Relaxed structures: I4/mmm ZrAl3(101) on Cmcm InVO4(001)

3 cells of ZrAl3(101) on 4 of InVO4(001), with [13-1] along [1-10]; the film is strained by −4.0% and −4.2% in the plane and +2.7% along its normal. The learned potential PET-MAD placed the film on the substrate, for up to three pairs of terminations. DFT then relaxed up to 6 Å on each side of the interface, with the rest of the substrate held and the rest of the film rigid, and the same atoms of each slab alone.

The interface (54 Al, 24 In, 96 O, 24 V and 18 Zr atoms), relaxed in r2SCAN+rVV10:
216
Lattice="-10.2185 0 0 3.745 -9.5075 0 0 0 46.08" pbc="T T F"
O -4.389 -8.549 7.083
O -6.261 -3.795 7.083
O 2.093 -8.237 7.259
O 0.221 -3.483 7.259
In -6.299 -9.046 7.517
In -8.171 -4.292 7.517
V -4.043 -7.768 8.679
V 1.291 -7.691 8.726
O -3.711 -6.135 8.714
V -5.916 -3.014 8.679
V -0.581 -2.938 8.726
O -5.584 -1.381 8.714
O -0.284 -8.213 8.83
O 1.484 -5.88 8.751
O -2.157 -3.46 8.83
O -0.389 -1.126 8.751
O -5.655 -8.043 9.328
O -7.527 -3.289 9.328
O -3.013 -8.536 9.719
O -4.885 -3.782 9.719
O 2.001 -8.315 10.084
O 0.129 -3.561 10.084
In -3.156 -4.763 10.28
In -5.029 -0.009 10.28
In 3.707 -9.493 10.616
In 1.834 -4.739 10.616
O -6.628 -5.889 10.827
O -1.47 -5.923 10.76
O -3.343 -1.17 10.76
O -8.501 -1.135 10.827
O -0.79 -8.252 12.08
V -0.74 -6.495 12.135
V -5.798 -6.442 12.147
O -4.168 -5.761 12.076
O -2.663 -3.499 12.08
V -7.67 -1.688 12.147
V -2.612 -1.742 12.135
O -6.041 -1.007 12.076
O -5.853 -8.222 12.212
O 0.912 -5.834 12.171
O -7.726 -3.468 12.212
O -0.961 -1.08 12.171
O -6.599 -5.943 13.511
O -1.49 -5.943 13.511
O -8.471 -1.19 13.511
O -3.362 -1.19 13.511
In -3.237 -4.754 13.795
In 1.873 -4.754 13.795
In -5.109 0 13.795
In 0 0 13.795
O -3.111 -8.318 14.079
O 1.998 -8.318 14.079
O -4.984 -3.564 14.079
O 0.125 -3.564 14.079
O -5.534 -8.454 15.45
O -0.425 -8.454 15.45
V -3.894 -7.785 15.45
V 1.215 -7.785 15.45
O -3.873 -6.014 15.45
O 1.236 -6.014 15.45
O -7.407 -3.7 15.45
O -2.297 -3.7 15.45
V -5.767 -3.031 15.45
V -0.657 -3.031 15.45
O -5.745 -1.26 15.45
O -0.636 -1.26 15.45
O -3.111 -8.318 16.822
O 1.998 -8.318 16.822
O -4.984 -3.564 16.822
O 0.125 -3.564 16.822
In -3.237 -4.754 17.105
In 1.873 -4.754 17.105
In -5.109 0 17.105
In 0 0 17.105
O -6.599 -5.943 17.389
O -1.49 -5.943 17.389
O -8.471 -1.19 17.389
O -3.362 -1.19 17.389
O -5.837 -8.247 18.761
O -0.728 -8.247 18.761
V -5.816 -6.476 18.761
V -0.707 -6.476 18.761
O -4.176 -5.808 18.761
O 0.933 -5.808 18.761
O -7.71 -3.494 18.761
O -2.6 -3.494 18.761
V -7.688 -1.723 18.761
V -2.579 -1.723 18.761
O -6.048 -1.054 18.761
O -0.939 -1.054 18.761
O -6.599 -5.943 20.132
O -1.49 -5.943 20.132
O -8.471 -1.19 20.132
O -3.362 -1.19 20.132
In -3.237 -4.754 20.416
In 1.873 -4.754 20.416
In -5.109 0 20.416
In 0 0 20.416
O -3.111 -8.318 20.7
O 1.998 -8.318 20.7
O -4.984 -3.564 20.7
O 0.125 -3.564 20.7
V -3.906 -7.782 22.049
O -3.922 -6.036 22.001
V -5.87 -2.943 21.978
O -5.849 -1.167 22.014
O -5.546 -8.47 22.078
O -0.388 -8.452 22.072
V 1.253 -7.8 22.087
O 1.309 -6.041 22.102
O -7.456 -3.709 22.052
O -2.271 -3.723 22.069
V -0.639 -3.065 22.082
O -0.646 -1.28 22.075
O 0.179 -3.597 23.434
O -5.188 -3.294 23.441
O -3.121 -8.252 23.454
O 2.046 -8.33 23.471
In -1.378 -9.473 23.679
In -3.276 -4.799 23.736
In 0.006 -0.05 23.685
In -8.26 -4.819 23.769
O -1.385 -5.855 23.998
O -8.516 -1.258 23.984
O -3.39 -1.24 24.032
O -6.359 -5.905 24.247
O -7.465 -3.447 25.217
O -0.797 -8.107 25.279
O 0.903 -5.815 25.311
V -7.739 -1.762 25.347
O -6.122 -1.008 25.34
V -0.679 -6.344 25.383
V -2.547 -1.464 25.454
O -0.875 -0.928 25.539
O -5.753 -8.625 25.564
V -5.891 -6.866 25.576
In -5.204 -3.833 25.619
O -2.428 -3.09 26
O -4.356 -6.38 26.228
O -3.388 -0.687 26.74
O -7.048 -6.617 26.764
O -1.697 -5.54 26.806
In -1.815 -9.146 26.93
O -8.6 -1.377 26.885
Al -10.067 -0.279 26.94
Al -3.123 -6.621 27.461
Al -2.182 -3.879 27.577
Al -5.144 -3.978 28.334
Al -7.401 -7.085 28.415
Al -2.923 -0.928 28.447
Al 0.417 -7.856 29.025
Al -7.613 -4.576 28.978
Zr -8.225 -1.863 29.035
Al -5.459 -1.514 29.125
Zr -0.142 -5.169 29.281
Zr -2.293 -8.281 29.483
Al -0.648 -2.466 29.5
Al -4.952 -8.698 29.627
Al -2.79 -5.642 29.925
Zr 2.669 -9.29 30.098
Zr -3.283 -2.99 30.224
Zr -5.464 -6.085 30.316
Al 1.946 -6.49 30.9
Al -6.138 -3.359 30.899
Al -3.931 -0.191 30.922
Al 1.363 -3.76 31.254
Al -6.756 -0.668 31.328
Al -0.775 -6.956 31.36
Al -1.311 -4.224 31.741
Al -9.427 -1.112 31.683
Al -3.558 -7.46 31.81
Al -6.277 -7.901 32.245
Al -1.927 -1.54 32.23
Al -4.11 -4.702 32.288
Al 1.229 -8.331 32.819
Al -6.847 -5.166 32.812
Al -4.696 -2.007 32.811
Zr -1.597 -8.749 33.339
Zr 0.565 -5.558 33.343
Zr -7.516 -2.403 33.355
Al -4.242 -9.261 33.796
Al -2.084 -6.092 33.796
Al 0.073 -2.923 33.796
Zr -4.725 -6.612 34.237
Zr -2.567 -3.443 34.237
Zr -0.409 -0.274 34.237
Al 2.657 -6.999 34.764
Al -5.404 -3.829 34.764
Al -3.246 -0.66 34.764
Al -0.069 -7.46 35.301
Al -8.129 -4.29 35.301
Al -5.972 -1.121 35.301
Al -2.792 -7.927 35.816
Al -0.634 -4.758 35.816
Al -8.695 -1.589 35.816
Al -5.51 -8.395 36.242
Al -3.352 -5.226 36.242
Al -1.194 -2.057 36.242
Al 1.956 -8.84 36.655
Al -6.105 -5.671 36.655
Al -3.947 -2.502 36.655
Zr -0.851 -9.247 37.293
Zr 1.307 -6.078 37.293
Zr -6.754 -2.909 37.293
Al -1.347 -6.592 37.902
Al 0.811 -3.423 37.902
Al -7.25 -0.254 37.902
Zr -4.027 -7.087 38.207
Zr -1.869 -3.917 38.207
Zr 0.289 -0.748 38.207
Al -6.721 -7.57 38.594
Al -4.563 -4.401 38.594
Al -2.406 -1.232 38.594
Al 1.114 -8.264 39.147
Al -6.946 -5.095 39.147
Al -4.789 -1.925 39.147

The strained slab of I4/mmm ZrAl3(101) alone (54 Al and 18 Zr atoms), relaxed in r2SCAN+rVV10:
72
Lattice="-10.2185 0 0 3.745 -9.5075 0 0 0 25.6" pbc="T T F"
Al -4.438 -6.717 7.071
Al -2.282 -3.548 7.073
Al -0.127 -0.385 7.072
Al -7.096 -7.23 7.682
Al -4.941 -4.059 7.684
Al -2.785 -0.889 7.684
Al 0.535 -7.784 8.233
Al -7.528 -4.618 8.233
Al -5.37 -1.448 8.233
Zr -2.313 -8.166 8.549
Zr -8.217 -1.829 8.55
Zr -0.156 -4.996 8.55
Al -4.99 -8.664 9.028
Al -2.832 -5.494 9.032
Al -0.675 -2.325 9.034
Zr 2.6 -9.192 9.758
Zr -5.461 -6.023 9.758
Zr -3.304 -2.854 9.758
Al 1.945 -6.427 10.189
Al -6.116 -3.258 10.189
Al -3.958 -0.088 10.189
Al -0.754 -6.908 10.594
Al 1.403 -3.739 10.595
Al -6.657 -0.57 10.594
Al -3.496 -7.362 11.105
Al -1.339 -4.192 11.106
Al -9.399 -1.022 11.106
Al -6.258 -7.799 11.691
Al -4.1 -4.63 11.691
Al -1.942 -1.461 11.691
Al 1.212 -8.247 12.18
Al -6.848 -5.078 12.18
Al -4.691 -1.909 12.18
Zr -1.6 -8.651 12.706
Zr 0.557 -5.482 12.706
Zr -7.503 -2.312 12.706
Al -4.233 -9.179 13.18
Al -2.075 -6.01 13.18
Al 0.083 -2.841 13.18
Zr -4.716 -6.53 13.622
Zr -2.558 -3.361 13.622
Zr -0.4 -0.192 13.622
Al 2.666 -6.917 14.149
Al -5.394 -3.747 14.149
Al -3.237 -0.578 14.149
Al -0.06 -7.377 14.686
Al -8.12 -4.208 14.686
Al -5.962 -1.039 14.686
Al -2.783 -7.845 15.2
Al -0.625 -4.675 15.2
Al -8.685 -1.506 15.2
Al -5.501 -8.313 15.627
Al -3.343 -5.144 15.627
Al -1.185 -1.975 15.627
Al 1.965 -8.758 16.039
Al -6.095 -5.589 16.039
Al -3.938 -2.42 16.039
Zr -0.842 -9.165 16.678
Zr 1.316 -5.996 16.678
Zr -6.745 -2.826 16.678
Al -1.338 -6.51 17.286
Al 0.82 -3.341 17.286
Al -7.24 -0.172 17.286
Zr -4.018 -7.004 17.591
Zr -1.86 -3.835 17.591
Zr -9.92 -0.666 17.591
Al -6.712 -7.488 17.979
Al -4.554 -4.319 17.979
Al -2.396 -1.15 17.979
Al 1.124 -8.181 18.532
Al -6.937 -5.012 18.532
Al -4.779 -1.843 18.532

The interface (54 Al, 24 In, 96 O, 24 V and 18 Zr atoms), relaxed in r2SCAN+rVV10:
216
Lattice="-10.2185 0 0 3.745 -9.5075 0 0 0 46.08" pbc="T T F"
O -4.389 -8.549 7.055
O -6.261 -3.795 7.055
O 2.093 -8.237 7.231
O 0.221 -3.483 7.231
In -6.299 -9.046 7.489
In -8.171 -4.292 7.489
V -4.043 -7.768 8.651
V 1.291 -7.691 8.698
O -3.711 -6.135 8.686
O 1.484 -5.88 8.723
V -5.916 -3.014 8.651
V -0.581 -2.938 8.698
O -5.584 -1.381 8.686
O -0.389 -1.126 8.723
O -0.284 -8.213 8.803
O -2.157 -3.46 8.803
O -5.655 -8.043 9.3
O -7.527 -3.289 9.3
O -3.013 -8.536 9.691
O -4.885 -3.782 9.691
O 2.001 -8.315 10.056
O 0.129 -3.561 10.056
In -3.156 -4.763 10.252
In -5.029 -0.009 10.252
In 3.707 -9.493 10.588
In 1.834 -4.739 10.588
O -1.47 -5.923 10.732
O -3.343 -1.17 10.732
O -6.628 -5.889 10.799
O -8.501 -1.135 10.799
O -4.168 -5.761 12.049
O -6.041 -1.007 12.049
O -0.79 -8.252 12.052
V -0.74 -6.495 12.107
V -5.798 -6.442 12.119
O 0.912 -5.834 12.143
O -2.663 -3.499 12.052
V -7.67 -1.688 12.119
V -2.612 -1.742 12.107
O -0.961 -1.08 12.143
O -5.853 -8.222 12.184
O -7.726 -3.468 12.184
O -6.599 -5.943 13.483
O -1.49 -5.943 13.483
O -8.471 -1.19 13.483
O -3.362 -1.19 13.483
In -3.237 -4.754 13.767
In 1.873 -4.754 13.767
In -5.109 0 13.767
In 0 0 13.767
O -3.111 -8.318 14.051
O 1.998 -8.318 14.051
O -4.984 -3.564 14.051
O 0.125 -3.564 14.051
O -5.534 -8.454 15.422
O -0.425 -8.454 15.422
V -3.894 -7.785 15.422
V 1.215 -7.785 15.422
O -3.873 -6.014 15.422
O 1.236 -6.014 15.422
O -7.407 -3.7 15.422
O -2.297 -3.7 15.422
V -5.767 -3.031 15.422
V -0.657 -3.031 15.422
O -5.745 -1.26 15.422
O -0.636 -1.26 15.422
O -3.111 -8.318 16.794
O 1.998 -8.318 16.794
O -4.984 -3.564 16.794
O 0.125 -3.564 16.794
In -3.237 -4.754 17.078
In 1.873 -4.754 17.078
In -5.109 0 17.078
In 0 0 17.078
O -6.599 -5.943 17.361
O -1.49 -5.943 17.361
O -8.471 -1.19 17.361
O -3.362 -1.19 17.361
O -5.837 -8.247 18.733
O -0.728 -8.247 18.733
V -5.816 -6.476 18.733
V -0.707 -6.476 18.733
O -4.176 -5.808 18.733
O 0.933 -5.808 18.733
O -7.71 -3.494 18.733
O -2.6 -3.494 18.733
V -7.688 -1.723 18.733
V -2.579 -1.723 18.733
O -6.048 -1.054 18.733
O -0.939 -1.054 18.733
O -6.599 -5.943 20.104
O -1.49 -5.943 20.104
O -8.471 -1.19 20.104
O -3.362 -1.19 20.104
In -3.237 -4.754 20.388
In 1.873 -4.754 20.388
In -5.109 0 20.388
In 0 0 20.388
O -3.111 -8.318 20.672
O 1.998 -8.318 20.672
O -4.984 -3.564 20.672
O 0.125 -3.564 20.672
O -5.519 -8.452 22.027
O -0.462 -8.404 22.038
V -3.888 -7.782 22.034
V 1.191 -7.759 22.014
O -3.812 -6.016 22.044
O 1.192 -6 22.034
O -2.245 -3.742 21.988
V -0.624 -3.053 22.048
V -5.758 -3.035 22.048
O -5.782 -1.252 22.039
O -7.401 -3.705 22.082
O -0.664 -1.285 22.053
O 1.988 -8.262 23.386
O -3.092 -8.244 23.44
O 0.113 -3.693 23.413
O -4.894 -3.524 23.377
O -6.623 -5.912 23.613
O -3.355 -1.12 23.64
In -1.401 -9.503 23.692
In 3.678 -9.481 23.697
In -3.075 -4.758 23.652
In 1.852 -4.763 23.79
O -8.719 -1.388 23.806
O -1.701 -5.981 24.937
O -2.181 -3.244 24.861
O -5.556 -8.138 25.045
V -5.882 -6.419 24.989
V -2.595 -1.633 25.018
O -4.335 -5.65 25.072
V -7.931 -1.742 25.235
O -6.495 -0.734 25.257
O 1.272 -6.169 25.389
O -0.552 -8.58 25.49
O -7.503 -3.412 25.459
O -1.228 -0.568 25.517
V -0.392 -6.814 25.766
In -3.751 -8.502 26.328
O -3.743 -1.669 26.37
O -8.877 -1.115 26.525
O -6.487 -5.665 26.571
In -2.97 -5.393 26.805
Al 2.524 -9.195 27.218
O -0.289 -5.546 27.288
Zr -0.365 -9.341 27.517
Zr 1.83 -6.295 27.483
Zr -6.338 -3.425 27.67
Al -3.433 -2.854 27.71
Al -5.463 -6.072 27.992
Al -0.802 -6.86 28.489
Zr -9.278 -1.096 28.625
Al -6.573 -0.672 28.583
Al 1.418 -3.756 28.66
Zr -3.418 -7.462 28.942
Zr -1.248 -4.215 28.87
Al -1.897 -1.382 29.341
Al -6.332 -7.947 29.442
Al -4.097 -4.619 29.616
Al 1.207 -8.223 29.798
Al -4.661 -1.941 29.865
Al -6.894 -5.119 29.97
Al -1.449 -8.763 30.373
Al 0.674 -5.587 30.439
Al -7.38 -2.421 30.38
Al -4.268 -9.23 30.885
Al -2.055 -5.998 30.906
Al 0.082 -2.807 30.891
Al -4.832 -6.509 31.411
Al -2.636 -3.276 31.434
Al -0.514 -0.146 31.419
Zr 2.592 -6.897 32.016
Zr -5.459 -3.705 32.016
Zr -3.3 -0.539 31.975
Al -0.055 -7.397 32.405
Al -8.117 -4.228 32.416
Al -5.956 -1.056 32.41
Zr -2.696 -7.923 32.851
Zr -0.538 -4.739 32.891
Zr -8.595 -1.585 32.883
Al -5.515 -8.318 33.438
Al -3.358 -5.149 33.438
Al -1.2 -1.98 33.438
Al 2 -8.791 33.908
Al -6.061 -5.622 33.908
Al -3.903 -2.453 33.908
Al -0.779 -9.223 34.451
Al 1.379 -6.054 34.451
Al -6.681 -2.885 34.451
Al -1.367 -6.504 34.968
Al 0.79 -3.335 34.968
Al -7.27 -0.166 34.968
Al -4.068 -6.984 35.413
Al -1.91 -3.815 35.413
Al 0.248 -0.646 35.413
Zr -6.886 -7.381 35.88
Zr -4.729 -4.212 35.88
Zr -2.571 -1.043 35.88
Al 0.713 -7.919 36.472
Al -7.348 -4.75 36.472
Al -5.19 -1.581 36.472
Zr -1.958 -8.421 36.963
Zr 0.2 -5.252 36.963
Zr -7.86 -2.083 36.963
Al -4.812 -8.794 37.356
Al -2.654 -5.625 37.356
Al -0.496 -2.456 37.356
Al 2.774 -9.32 37.949
Al -5.286 -6.151 37.949
Al -3.129 -2.982 37.949
Al 2.292 -6.676 38.542
Al -5.769 -3.507 38.542
Al -3.611 -0.338 38.542
Al -0.291 -7.232 38.947
Al -8.351 -4.062 38.947
Al -6.194 -0.893 38.947

The strained slab of I4/mmm ZrAl3(101) alone (54 Al and 18 Zr atoms), relaxed in r2SCAN+rVV10:
72
Lattice="-10.2185 0 0 3.745 -9.5075 0 0 0 25.6" pbc="T T F"
Al 2.536 -9.145 7.144
Al -5.525 -5.976 7.144
Al -3.367 -2.807 7.144
Zr 1.911 -6.401 7.454
Zr -6.149 -3.232 7.454
Zr -3.992 -0.062 7.454
Al -0.762 -6.9 7.854
Al 1.396 -3.73 7.854
Al -6.665 -0.561 7.854
Zr -3.419 -7.41 8.382
Zr -1.261 -4.241 8.382
Zr -9.322 -1.072 8.382
Al -6.249 -7.802 8.996
Al -4.092 -4.633 8.996
Al -1.934 -1.463 8.996
Al 1.258 -8.275 9.428
Al -6.803 -5.106 9.428
Al -4.645 -1.936 9.428
Al -1.504 -8.713 9.876
Al 0.654 -5.544 9.876
Al -7.407 -2.375 9.876
Al -4.265 -9.153 10.404
Al -2.107 -5.984 10.404
Al 0.051 -2.815 10.404
Al -4.814 -6.46 10.923
Al -2.656 -3.291 10.923
Al -0.498 -0.122 10.923
Zr 2.568 -6.847 11.489
Zr -5.492 -3.678 11.489
Zr -3.334 -0.509 11.489
Al -0.071 -7.37 11.944
Al -8.132 -4.2 11.944
Al -5.974 -1.031 11.944
Zr -2.712 -7.891 12.367
Zr -0.554 -4.722 12.367
Zr -8.615 -1.553 12.367
Al -5.528 -8.294 12.937
Al -3.371 -5.125 12.937
Al -1.213 -1.956 12.937
Al 1.987 -8.768 13.407
Al -6.074 -5.598 13.407
Al -3.916 -2.429 13.407
Al -0.792 -9.199 13.95
Al 1.366 -6.03 13.95
Al -6.694 -2.861 13.95
Al -1.38 -6.48 14.467
Al 0.777 -3.311 14.467
Al -7.283 -0.142 14.467
Al -4.081 -6.96 14.913
Al -1.923 -3.791 14.913
Al 0.235 -0.622 14.913
Zr -6.899 -7.357 15.379
Zr -4.742 -4.188 15.379
Zr -2.584 -1.019 15.379
Al 0.7 -7.895 15.972
Al -7.361 -4.726 15.972
Al -5.203 -1.557 15.972
Zr -1.97 -8.397 16.462
Zr 0.187 -5.228 16.462
Zr -7.873 -2.059 16.462
Al -4.825 -8.77 16.856
Al -2.667 -5.601 16.856
Al -0.509 -2.432 16.856
Al 2.761 -9.296 17.449
Al -5.299 -6.127 17.449
Al -3.141 -2.958 17.449
Al 2.279 -6.652 18.042
Al -5.782 -3.483 18.042
Al -3.624 -0.314 18.042
Al -0.304 -7.208 18.447
Al -8.364 -4.038 18.447
Al -6.206 -0.869 18.447

The interface (54 Al, 24 In, 96 O, 24 V and 18 Zr atoms), relaxed in r2SCAN+rVV10:
216
Lattice="-10.2185 0 0 3.745 -9.5075 0 0 0 46.08" pbc="T T F"
O -4.389 -8.549 6.603
O -6.261 -3.795 6.603
O 2.093 -8.237 6.779
O 0.221 -3.483 6.779
In -6.299 -9.046 7.037
In -8.171 -4.292 7.037
V -4.043 -7.768 8.199
V 1.291 -7.691 8.246
O -3.711 -6.135 8.234
V -5.916 -3.014 8.199
V -0.581 -2.938 8.246
O -5.584 -1.381 8.234
O 1.484 -5.88 8.271
O -0.389 -1.126 8.271
O -0.284 -8.213 8.351
O -2.157 -3.46 8.351
O -5.655 -8.043 8.848
O -7.527 -3.289 8.848
O -3.013 -8.536 9.24
O -4.885 -3.782 9.24
O 2.001 -8.315 9.604
O 0.129 -3.561 9.604
In -3.156 -4.763 9.8
In -5.029 -0.009 9.8
In 3.707 -9.493 10.136
In 1.834 -4.739 10.136
O -6.628 -5.889 10.347
O -1.47 -5.923 10.28
O -3.343 -1.17 10.28
O -8.501 -1.135 10.347
O -0.79 -8.252 11.6
O -4.168 -5.761 11.597
O -2.663 -3.499 11.6
O -6.041 -1.007 11.597
O -5.853 -8.222 11.733
V -0.74 -6.495 11.655
V -5.798 -6.442 11.667
O 0.912 -5.834 11.691
O -7.726 -3.468 11.733
V -7.67 -1.688 11.667
V -2.612 -1.742 11.655
O -0.961 -1.08 11.691
O -6.599 -5.943 13.032
O -1.49 -5.943 13.032
O -8.471 -1.19 13.032
O -3.362 -1.19 13.032
In -3.237 -4.754 13.315
In 1.873 -4.754 13.315
In -5.109 0 13.315
In 0 0 13.315
O -3.111 -8.318 13.599
O 1.998 -8.318 13.599
O -4.984 -3.564 13.599
O 0.125 -3.564 13.599
O -5.534 -8.454 14.971
O -0.425 -8.454 14.971
V -3.894 -7.785 14.971
V 1.215 -7.785 14.971
O -3.873 -6.014 14.971
O 1.236 -6.014 14.971
O -7.407 -3.7 14.971
O -2.297 -3.7 14.971
V -5.767 -3.031 14.971
V -0.657 -3.031 14.971
O -5.745 -1.26 14.971
O -0.636 -1.26 14.971
O -3.111 -8.318 16.342
O 1.998 -8.318 16.342
O -4.984 -3.564 16.342
O 0.125 -3.564 16.342
In -3.237 -4.754 16.626
In 1.873 -4.754 16.626
In -5.109 0 16.626
In 0 0 16.626
O -6.599 -5.943 16.91
O -1.49 -5.943 16.91
O -8.471 -1.19 16.91
O -3.362 -1.19 16.91
O -5.837 -8.247 18.281
O -0.728 -8.247 18.281
V -5.816 -6.476 18.281
V -0.707 -6.476 18.281
O -4.176 -5.808 18.281
O 0.933 -5.808 18.281
O -7.71 -3.494 18.281
O -2.6 -3.494 18.281
V -7.688 -1.723 18.281
V -2.579 -1.723 18.281
O -6.048 -1.054 18.281
O -0.939 -1.054 18.281
O -6.599 -5.943 19.652
O -1.49 -5.943 19.652
O -8.471 -1.19 19.652
O -3.362 -1.19 19.652
In -3.237 -4.754 19.936
In 1.873 -4.754 19.936
In -5.109 0 19.936
In 0 0 19.936
O -3.111 -8.318 20.22
O 1.998 -8.318 20.22
O -4.984 -3.564 20.22
O 0.125 -3.564 20.22
O -5.524 -8.471 21.561
O -0.419 -8.434 21.586
V -3.909 -7.768 21.567
V 1.241 -7.794 21.599
O -3.898 -5.995 21.605
O 1.292 -6.029 21.597
O -7.388 -3.719 21.576
O -2.292 -3.729 21.633
V -0.642 -3.065 21.607
V -5.774 -3.021 21.573
O -0.609 -1.289 21.594
O -5.774 -1.249 21.573
O -3.113 -8.273 22.933
O 2.043 -8.338 22.949
O 0.184 -3.619 22.936
O -5.011 -3.538 22.96
In -1.414 -9.455 23.201
In -10.173 -0.036 23.242
In -8.254 -4.801 23.266
In -3.339 -4.742 23.303
O -3.417 -1.126 23.451
O -8.533 -1.343 23.603
O -6.54 -6.013 23.679
O -1.555 -5.773 23.678
O -5.358 -8.26 24.543
O 0.924 -5.948 24.723
O -7.431 -3.509 24.728
O -1.018 -1.133 24.735
V -2.601 -1.644 24.786
O -0.864 -8.102 24.876
V -5.705 -6.681 24.949
O -2.713 -3.389 24.927
V -7.681 -1.867 24.912
O -6.12 -0.988 24.86
V -0.671 -6.335 24.952
O -4.202 -5.698 25.161
O -3.394 -0.989 26.247
In -1.627 -9.299 26.45
O -6.682 -6.82 26.383
O -8.518 -1.634 26.444
O -1.24 -5.577 26.482
In -3.267 -4.478 26.75
Al 2.748 -7.514 27.779
Al -5.914 -4.047 27.906
Al -2.968 -1.202 27.938
Zr -8.497 -2.098 28.365
Zr -0.668 -5.368 28.487
Al -8.11 -5.011 28.489
Al 0.233 -8.048 28.576
Al -5.724 -1.657 28.646
Zr -2.614 -8.503 29.026
Al -5.307 -8.978 29.24
Al -0.932 -2.637 29.21
Al -3.168 -5.93 29.438
Zr -3.658 -3.278 29.674
Zr 2.298 -9.471 29.874
Zr -5.824 -6.319 29.887
Al 1.602 -6.738 30.466
Al -6.509 -3.591 30.462
Al -4.264 -0.402 30.456
Al 0.996 -4.034 30.775
Al -1.098 -7.153 30.866
Al -7.1 -0.904 30.852
Al -1.685 -4.474 31.264
Al 0.456 -1.358 31.27
Al -3.906 -7.692 31.382
Al -2.293 -1.804 31.803
Al -6.602 -8.12 31.871
Al -4.46 -4.927 31.852
Al -5.021 -2.24 32.345
Al 0.891 -8.582 32.379
Al -7.194 -5.407 32.375
Zr -1.944 -8.976 32.871
Zr 0.205 -5.789 32.911
Zr -7.86 -2.645 32.893
Al -2.432 -6.322 33.335
Al -0.284 -3.146 33.326
Al -8.333 0.001 33.362
Zr -5.066 -6.855 33.826
Zr -2.909 -3.686 33.826
Zr -0.751 -0.517 33.826
Al 2.331 -7.25 34.335
Al -5.729 -4.081 34.335
Al -3.571 -0.912 34.335
Al -0.393 -7.71 34.822
Al 1.765 -4.541 34.822
Al -6.296 -1.372 34.822
Al -3.161 -8.149 35.398
Al -1.003 -4.98 35.398
Al -9.063 -1.811 35.398
Al -5.896 -8.606 35.914
Al -3.738 -5.437 35.914
Al -1.581 -2.268 35.914
Al 1.621 -9.086 36.319
Al -6.44 -5.916 36.319
Al -4.282 -2.747 36.319
Zr -1.185 -9.491 36.751
Zr 0.973 -6.322 36.751
Zr -7.088 -3.153 36.751
Al -1.659 -6.85 37.471
Al 0.499 -3.681 37.471
Al -7.562 -0.512 37.471
Zr -4.341 -7.345 37.951
Zr -2.184 -4.176 37.951
Zr -0.026 -1.006 37.951
Al 3.029 -7.726 38.268
Al -5.031 -4.557 38.268
Al -2.874 -1.388 38.268
Al 0.429 -8.274 38.83
Al -7.631 -5.104 38.83
Al -5.473 -1.935 38.83
Al -2.244 -8.774 39.462
Al -0.087 -5.605 39.462
Al -8.147 -2.436 39.462

The strained slab of I4/mmm ZrAl3(101) alone (54 Al and 18 Zr atoms), relaxed in r2SCAN+rVV10:
72
Lattice="-10.2185 0 0 3.745 -9.5075 0 0 0 25.6" pbc="T T F"
Al 2.562 -7.408 7.06
Al -5.497 -4.24 7.06
Al -3.34 -1.07 7.06
Al 0.115 -8.061 7.489
Al -7.945 -4.892 7.49
Al -5.788 -1.723 7.49
Zr -2.614 -8.522 7.942
Zr -0.456 -5.353 7.942
Zr -8.517 -2.183 7.942
Al -5.322 -8.998 8.23
Al -3.164 -5.829 8.23
Al -1.006 -2.659 8.23
Zr -5.793 -6.358 8.934
Zr -3.635 -3.188 8.934
Zr -1.478 -0.019 8.934
Al 1.601 -6.753 9.519
Al -6.46 -3.584 9.518
Al -4.302 -0.415 9.519
Al -1.129 -7.213 9.913
Al 1.028 -4.044 9.913
Al -7.032 -0.875 9.913
Al -3.857 -7.676 10.373
Al -1.699 -4.507 10.372
Al 0.458 -1.337 10.373
Al -6.601 -8.127 10.924
Al -4.443 -4.958 10.924
Al -2.285 -1.789 10.924
Al 0.897 -8.592 11.43
Al -7.164 -5.423 11.43
Al -5.006 -2.254 11.43
Zr -1.946 -8.976 11.951
Zr 0.212 -5.806 11.951
Zr -7.848 -2.637 11.951
Al -4.582 -9.502 12.416
Al -2.424 -6.332 12.416
Al -0.266 -3.163 12.416
Zr -5.055 -6.862 12.894
Zr -2.897 -3.693 12.894
Zr -0.739 -0.524 12.894
Al 2.343 -7.257 13.402
Al -5.718 -4.088 13.402
Al -3.56 -0.919 13.402
Al -0.381 -7.718 13.889
Al 1.777 -4.548 13.889
Al -6.284 -1.379 13.889
Al -3.149 -8.156 14.465
Al -0.991 -4.987 14.465
Al -9.052 -1.818 14.465
Al -5.884 -8.614 14.982
Al -3.727 -5.444 14.982
Al -1.569 -2.275 14.982
Al 1.633 -9.093 15.386
Al -6.428 -5.924 15.386
Al -4.27 -2.754 15.386
Zr -1.173 -9.499 15.818
Zr 0.985 -6.33 15.818
Zr -7.076 -3.16 15.818
Al -1.647 -6.857 16.539
Al 0.511 -3.688 16.539
Al -7.55 -0.519 16.539
Zr -4.33 -7.352 17.018
Zr -2.172 -4.183 17.018
Zr -0.014 -1.014 17.018
Al 3.041 -7.733 17.336
Al -5.02 -4.564 17.336
Al -2.862 -1.395 17.336
Al 0.441 -8.281 17.898
Al -7.62 -5.112 17.898
Al -5.462 -1.942 17.898
Al -2.233 -8.781 18.529
Al -0.075 -5.612 18.529
Al -8.136 -2.443 18.529
